Relaxed structures: CoPt2

Films of CoPt2 with (001) faces were cut to different thicknesses. Each has the bulk's composition, and bare surfaces. The in-plane lattice was held at the bulk's, and all atoms relaxed.

CoPt2 (I41/amd), spin-polarized, relaxed in r2SCAN:
{"group": "I4_1/amd", "origin": 2, "cell": {"a": 3.847, "c": 22.987}, "sites": [["Co", "8e", 0, 0.25, 0.2896], ["Pt", "8e", 0, 0.25, 0.1234], ["Pt", "8e", 0, 0.25, 0.7901]]}

The (001) surface of CoPt2 (I41/amd), 5.7 Å film, spin-polarized, relaxed in r2SCAN:
6
Lattice="3.8311 0 0 0 3.8311 0 0 0 16.9586" pbc="T T F"
Pt 1.916 0 6.54
Co 0 1.916 6.576
Pt 0 0 8.479
Pt 1.916 1.916 8.479
Pt 1.916 0 10.419
Co 0 1.916 10.383

The (001) surface of CoPt2 (I41/amd), 5.7 Å film, spin-polarized, relaxed in PBEsol:
6
Lattice="3.7939 0 0 0 3.7939 0 0 0 16.9586" pbc="T T F"
Pt 1.897 0 6.549
Co 0 1.897 6.623
Pt 0 0 8.479
Pt 1.897 1.897 8.479
Co 0 1.897 10.336
Pt 1.897 0 10.409

The (001) surface of CoPt2 (I41/amd), 11.4 Å film, spin-polarized, relaxed in r2SCAN:
12
Lattice="3.8311 0 0 0 3.8311 0 0 0 22.6823" pbc="T T F"
Pt 1.916 0 6.513
Co 0 1.916 6.547
Pt 1.916 1.916 8.429
Pt 0 0 8.484
Pt 1.916 0 10.414
Co 0 1.916 10.442
Co 1.916 1.916 12.24
Pt 0 0 12.269
Pt 1.916 0 14.198
Pt 0 1.916 14.254
Co 1.916 1.916 16.136
Pt 0 0 16.169

The (001) surface of CoPt2 (I41/amd), 11.4 Å film, spin-polarized, relaxed in PBEsol:
12
Lattice="3.7939 0 0 0 3.7939 0 0 0 22.6823" pbc="T T F"
Pt 1.897 0 6.547
Co 0 1.897 6.648
Pt 0 0 8.488
Pt 1.897 1.897 8.459
Pt 1.897 0 10.424
Co 0 1.897 10.475
Co 1.897 1.897 12.207
Pt 0 0 12.258
Pt 1.897 0 14.194
Pt 0 1.897 14.223
Co 1.897 1.897 16.034
Pt 0 0 16.135

The (001) surface of CoPt2 (I41/amd), 17.2 Å film, spin-polarized, relaxed in r2SCAN:
18
Lattice="3.8311 0 0 0 3.8311 0 0 0 28.406" pbc="T T F"
Pt 1.916 0 6.488
Co 0 1.916 6.529
Pt 1.916 1.916 8.406
Pt 0 0 8.463
Pt 1.916 0 10.393
Co 0 1.916 10.413
Pt 0 0 12.244
Co 1.916 1.916 12.221
Pt 1.916 0 14.167
Pt 0 1.916 14.239
Pt 0 0 16.162
Co 1.916 1.916 16.185
Co 1.916 0 17.993
Pt 0 1.916 18.013
Pt 0 0 19.943
Pt 1.916 1.916 20
Co 1.916 0 21.877
Pt 0 1.916 21.918

The (001) surface of CoPt2 (I41/amd), 17.2 Å film, spin-polarized, relaxed in PBEsol:
18
Lattice="3.7939 0 0 0 3.7939 0 0 0 28.406" pbc="T T F"
Pt 1.897 0 6.551
Co 0 1.897 6.649
Pt 0 0 8.494
Pt 1.897 1.897 8.461
Pt 1.897 0 10.429
Co 0 1.897 10.48
Co 1.897 1.897 12.224
Pt 0 0 12.255
Pt 1.897 0 14.176
Pt 0 1.897 14.23
Pt 0 0 16.151
Co 1.897 1.897 16.182
Co 1.897 0 17.926
Pt 0 1.897 17.977
Pt 0 0 19.912
Pt 1.897 1.897 19.945
Co 1.897 0 21.757
Pt 0 1.897 21.855

The (001) surface of CoPt2 (I41/amd), 22.9 Å film, spin-polarized, relaxed in PBEsol:
24
Lattice="3.7939 0 0 0 3.7939 0 0 0 34.1297" pbc="T T F"
Pt 1.897 0 6.556
Co 0 1.897 6.658
Pt 0 0 8.5
Pt 1.897 1.897 8.47
Pt 1.897 0 10.436
Co 0 1.897 10.486
Co 1.897 1.897 12.231
Pt 0 0 12.261
Pt 1.897 0 14.182
Pt 0 1.897 14.236
Pt 0 0 16.158
Co 1.897 1.897 16.184
Co 1.897 0 17.946
Pt 0 1.897 17.972
Pt 0 0 19.894
Pt 1.897 1.897 19.948
Co 1.897 0 21.898
Pt 0 1.897 21.869
Co 0 0 23.643
Pt 1.897 1.897 23.694
Pt 0 1.897 25.63
Pt 1.897 0 25.66
Co 0 0 27.472
Pt 1.897 1.897 27.573
